Relaxed structures: P4/nmm SnO(001) on Pnma LaBO3(100)

6 cells of SnO(001) on 2 of LaBO3(100), with [110] along [010]; the film is strained by +2.2% and −4.9% in the plane and +1.2% along its normal. The learned potential PET-MAD placed the film on the substrate, for up to three pairs of terminations. DFT then relaxed up to 6 Å on each side of the interface, with the rest of the substrate held and the rest of the film rigid, and the same atoms of each slab alone.

The interface (28 B, 28 La, 144 O and 60 Sn atoms), relaxed in r2SCAN+rVV10:
260
Lattice="5.1083 0 0 0 16.471 0 0 0 57.6" pbc="T T F"
O 1.281 0.693 7
B 1.278 2.047 6.972
O 1.281 8.929 7
B 1.278 10.283 6.972
O 0.103 2.777 7.089
O 2.453 2.778 7.098
O 0.103 11.012 7.089
O 2.453 11.013 7.098
La 3.827 0.894 7.805
La 3.827 9.13 7.805
La 1.278 4.703 7.964
La 1.278 12.938 7.964
O 2.645 6.813 8.699
O 5.024 6.809 8.702
O 2.645 15.048 8.699
O 5.024 15.045 8.702
O 3.832 4.757 8.77
B 3.833 6.138 8.764
O 3.832 12.993 8.77
B 3.833 14.374 8.764
O 0.087 1.466 9.828
O 2.465 1.466 9.832
B 1.276 2.144 9.8
O 0.087 9.701 9.828
O 2.465 9.701 9.832
B 1.276 10.379 9.8
O 1.278 3.523 9.93
O 1.278 11.758 9.93
La 1.278 7.559 10.639
La 1.278 15.795 10.639
La 3.831 3.436 10.809
La 3.831 11.671 10.809
O 3.833 7.643 11.609
O 3.833 15.879 11.609
O 2.646 5.583 11.673
O 5.015 5.58 11.673
B 3.831 6.281 11.695
O 2.646 13.818 11.673
O 5.015 13.816 11.673
B 3.831 14.516 11.695
B 1.277 1.966 12.68
O 0.091 2.663 12.703
O 2.463 2.663 12.703
B 1.277 10.202 12.68
O 0.091 10.899 12.703
O 2.463 10.899 12.703
O 1.277 0.598 12.765
O 1.277 8.834 12.765
La 1.277 4.814 13.604
La 1.277 13.05 13.604
La 3.831 0.696 13.683
La 3.831 8.932 13.683
O 3.831 4.716 14.522
O 3.831 12.952 14.522
B 3.831 6.084 14.607
O 2.645 6.781 14.584
O 5.018 6.781 14.584
B 3.831 14.32 14.607
O 2.645 15.016 14.584
O 5.018 15.016 14.584
O 0.091 1.454 15.606
O 2.463 1.454 15.606
B 1.277 2.151 15.583
O 0.091 9.69 15.606
O 2.463 9.69 15.606
B 1.277 10.387 15.583
O 1.277 3.519 15.668
O 1.277 11.755 15.668
La 1.277 7.539 16.507
La 1.277 15.775 16.507
La 3.831 3.421 16.586
La 3.831 11.657 16.586
O 3.831 7.637 17.425
O 3.831 15.873 17.425
O 2.645 5.572 17.487
O 5.018 5.572 17.487
B 3.831 6.269 17.511
O 2.645 13.808 17.487
O 5.018 13.808 17.487
B 3.831 14.505 17.511
B 1.277 1.966 18.486
O 0.091 2.663 18.509
O 2.463 2.663 18.509
B 1.277 10.202 18.486
O 0.091 10.899 18.509
O 2.463 10.899 18.509
O 1.277 0.598 18.571
O 1.277 8.834 18.571
La 1.277 4.814 19.41
La 1.277 13.05 19.41
La 3.831 0.696 19.489
La 3.831 8.932 19.489
O 3.831 4.716 20.328
O 3.831 12.952 20.328
B 3.831 6.084 20.414
O 2.645 6.781 20.39
O 5.018 6.781 20.39
B 3.831 14.32 20.414
O 2.645 15.016 20.39
O 5.018 15.016 20.39
O 2.461 1.448 21.432
O 0.09 1.463 21.422
B 1.281 2.151 21.404
O 0.093 9.684 21.432
O 2.464 9.7 21.423
B 1.274 10.388 21.405
O 1.289 3.516 21.487
O 1.264 11.752 21.489
La 1.276 7.543 22.305
La 1.278 15.777 22.305
La 3.838 3.429 22.42
La 3.825 11.664 22.421
O 5.022 5.555 23.187
O 3.838 7.634 23.165
O 2.64 13.789 23.188
O 3.824 15.869 23.163
O 2.656 5.58 23.317
B 3.85 6.258 23.278
O 5.006 13.816 23.325
B 3.812 14.494 23.281
B 1.272 2.011 24.347
O 1.238 0.639 24.373
O 0.099 2.715 24.367
O 2.479 2.663 24.416
O 1.314 8.877 24.373
B 1.282 10.25 24.351
O 0.075 10.903 24.422
O 2.455 10.954 24.372
La 3.838 0.597 25.189
La 3.825 8.829 25.192
La 1.286 4.909 25.255
La 1.27 13.145 25.257
O 5.056 6.83 25.711
O 2.608 15.067 25.703
B 3.93 6.115 26.081
O 2.744 6.817 26.134
B 3.728 14.355 26.092
O 4.917 15.053 26.145
O 4.014 4.77 26.257
O 3.635 13.014 26.291
Sn 2.296 5.05 28.585
Sn 0.222 13.283 28.571
Sn 5.034 2.331 28.717
Sn 5.006 7.94 28.668
Sn 2.588 10.568 28.718
Sn 2.615 16.175 28.662
O 3.612 6.448 29.596
O 4.018 14.682 29.58
O 3.631 3.715 29.693
O 3.999 11.952 29.682
O 1.055 6.518 29.833
O 1.467 14.757 29.833
O 1.274 0.993 29.879
O 1.236 9.225 29.882
O 3.837 0.985 29.955
O 1.065 3.679 29.974
O 3.782 9.225 29.959
O 1.457 11.913 29.98
Sn 4.876 5.13 30.919
Sn 2.755 13.368 30.913
Sn 2.453 7.787 30.977
Sn 0.038 10.619 31.05
Sn 0.064 16.018 30.971
Sn 2.479 2.378 31.051
Sn 5.09 2.324 33.525
Sn 2.535 5.069 33.525
Sn 5.09 7.815 33.525
Sn 2.535 10.56 33.525
Sn 5.09 13.305 33.525
Sn 2.535 16.05 33.525
O 3.812 0.95 34.693
O 1.259 0.952 34.694
O 1.258 3.695 34.693
O 3.813 3.697 34.694
O 1.259 6.443 34.694
O 3.812 6.44 34.693
O 1.258 9.185 34.693
O 3.813 9.188 34.694
O 1.259 11.933 34.694
O 3.812 11.93 34.693
O 1.258 14.675 34.693
O 3.813 14.678 34.694
Sn 2.538 2.325 35.861
Sn 5.092 5.07 35.861
Sn 2.538 7.815 35.861
Sn 5.092 10.561 35.861
Sn 2.538 13.306 35.861
Sn 5.092 16.051 35.861
Sn 5.09 2.324 38.352
Sn 2.535 5.069 38.352
Sn 5.09 7.815 38.352
Sn 2.535 10.56 38.352
Sn 5.09 13.305 38.352
Sn 2.535 16.05 38.352
O 3.812 0.95 39.52
O 1.259 0.952 39.52
O 1.258 3.695 39.52
O 3.813 3.697 39.52
O 1.259 6.443 39.52
O 3.812 6.44 39.52
O 1.258 9.185 39.52
O 3.813 9.188 39.52
O 1.259 11.933 39.52
O 3.812 11.93 39.52
O 1.258 14.675 39.52
O 3.813 14.678 39.52
Sn 2.538 2.325 40.688
Sn 5.092 5.07 40.688
Sn 2.538 7.815 40.688
Sn 5.092 10.561 40.688
Sn 2.538 13.306 40.688
Sn 5.092 16.051 40.688
Sn 5.09 2.324 43.179
Sn 2.535 5.069 43.179
Sn 5.09 7.815 43.179
Sn 2.535 10.56 43.179
Sn 5.09 13.305 43.179
Sn 2.535 16.05 43.179
O 3.812 0.95 44.347
O 1.259 0.952 44.347
O 1.258 3.695 44.347
O 3.813 3.697 44.347
O 1.259 6.443 44.347
O 3.812 6.44 44.347
O 1.258 9.185 44.347
O 3.813 9.188 44.347
O 1.259 11.933 44.347
O 3.812 11.93 44.347
O 1.258 14.675 44.347
O 3.813 14.678 44.347
Sn 2.538 2.325 45.515
Sn 5.092 5.07 45.515
Sn 2.538 7.815 45.515
Sn 5.092 10.561 45.515
Sn 2.538 13.306 45.515
Sn 5.092 16.051 45.515
Sn 5.091 2.334 48.101
Sn 2.537 5.079 48.101
Sn 5.091 7.824 48.101
Sn 2.537 10.569 48.101
Sn 5.091 13.315 48.101
Sn 2.537 16.06 48.101
O 1.258 0.961 49.27
O 3.812 0.961 49.27
O 1.258 3.706 49.27
O 3.812 3.706 49.27
O 1.258 6.451 49.27
O 3.812 6.451 49.27
O 1.258 9.197 49.27
O 3.812 9.196 49.27
O 1.258 11.941 49.27
O 3.812 11.942 49.27
O 1.258 14.687 49.27
O 3.812 14.687 49.27
Sn 2.537 2.334 50.449
Sn 5.091 5.08 50.449
Sn 2.537 7.825 50.449
Sn 5.091 10.57 50.449
Sn 2.537 13.315 50.449
Sn 5.091 16.06 50.449

The strained slab of P4/nmm SnO(001) alone (60 O and 60 Sn atoms), relaxed in r2SCAN+rVV10:
120
Lattice="5.1083 0 0 0 16.471 0 0 0 35.84" pbc="T T F"
Sn 5.087 2.303 7.028
Sn 2.533 5.048 7.027
Sn 5.087 7.793 7.027
Sn 2.533 10.539 7.028
Sn 5.087 13.284 7.028
Sn 2.533 16.029 7.028
O 1.255 0.931 8.202
O 3.81 0.93 8.201
O 1.256 3.675 8.201
O 3.809 3.675 8.201
O 1.256 6.421 8.201
O 3.81 6.42 8.201
O 1.256 9.166 8.201
O 3.811 9.166 8.201
O 1.256 11.911 8.202
O 3.81 11.911 8.202
O 1.256 14.656 8.201
O 3.81 14.656 8.202
Sn 2.533 2.303 9.371
Sn 5.087 5.048 9.371
Sn 2.533 7.793 9.37
Sn 5.087 10.539 9.371
Sn 2.533 13.284 9.371
Sn 5.087 16.029 9.371
Sn 5.089 2.298 11.925
Sn 2.535 5.043 11.925
Sn 5.089 7.788 11.925
Sn 2.535 10.533 11.925
Sn 5.089 13.278 11.925
Sn 2.535 16.024 11.925
O 1.258 0.926 13.094
O 3.812 0.923 13.093
O 1.258 3.668 13.093
O 3.812 3.671 13.094
O 1.258 6.416 13.094
O 3.812 6.413 13.093
O 1.258 9.159 13.093
O 3.812 9.161 13.094
O 1.258 11.907 13.094
O 3.812 11.904 13.093
O 1.258 14.649 13.093
O 3.812 14.652 13.094
Sn 2.537 2.299 14.261
Sn 5.091 5.044 14.261
Sn 2.537 7.789 14.261
Sn 5.091 10.534 14.261
Sn 2.537 13.279 14.261
Sn 5.091 16.024 14.261
Sn 5.089 2.298 16.753
Sn 2.535 5.043 16.753
Sn 5.089 7.788 16.753
Sn 2.535 10.533 16.753
Sn 5.089 13.278 16.753
Sn 2.535 16.024 16.753
O 1.258 0.926 17.921
O 3.812 0.923 17.92
O 1.258 3.668 17.92
O 3.812 3.671 17.921
O 1.258 6.416 17.921
O 3.812 6.413 17.92
O 1.258 9.159 17.92
O 3.812 9.161 17.921
O 1.258 11.907 17.921
O 3.812 11.904 17.92
O 1.258 14.649 17.92
O 3.812 14.652 17.921
Sn 2.537 2.299 19.088
Sn 5.091 5.044 19.088
Sn 2.537 7.789 19.088
Sn 5.091 10.534 19.088
Sn 2.537 13.279 19.088
Sn 5.091 16.024 19.088
Sn 5.089 2.298 21.579
Sn 2.535 5.043 21.579
Sn 5.089 7.788 21.579
Sn 2.535 10.533 21.579
Sn 5.089 13.278 21.579
Sn 2.535 16.024 21.579
O 1.258 0.926 22.748
O 3.812 0.923 22.747
O 1.258 3.668 22.747
O 3.812 3.671 22.748
O 1.258 6.416 22.748
O 3.812 6.413 22.747
O 1.258 9.159 22.747
O 3.812 9.161 22.748
O 1.258 11.907 22.748
O 3.812 11.904 22.747
O 1.258 14.649 22.747
O 3.812 14.652 22.748
Sn 2.537 2.299 23.915
Sn 5.091 5.044 23.915
Sn 2.537 7.789 23.915
Sn 5.091 10.534 23.915
Sn 2.537 13.279 23.915
Sn 5.091 16.024 23.915
Sn 5.09 2.308 26.502
Sn 2.536 5.053 26.502
Sn 5.09 7.798 26.502
Sn 2.536 10.543 26.502
Sn 5.09 13.288 26.502
Sn 2.536 16.033 26.502
O 1.258 0.934 27.67
O 3.811 0.935 27.67
O 1.257 3.68 27.67
O 3.812 3.68 27.67
O 1.258 6.425 27.67
O 3.811 6.425 27.67
O 1.257 9.17 27.67
O 3.812 9.17 27.67
O 1.258 11.915 27.67
O 3.811 11.915 27.67
O 1.257 14.66 27.67
O 3.812 14.66 27.67
Sn 2.536 2.308 28.85
Sn 5.09 5.053 28.85
Sn 2.536 7.798 28.85
Sn 5.09 10.544 28.85
Sn 2.536 13.289 28.85
Sn 5.09 16.034 28.85
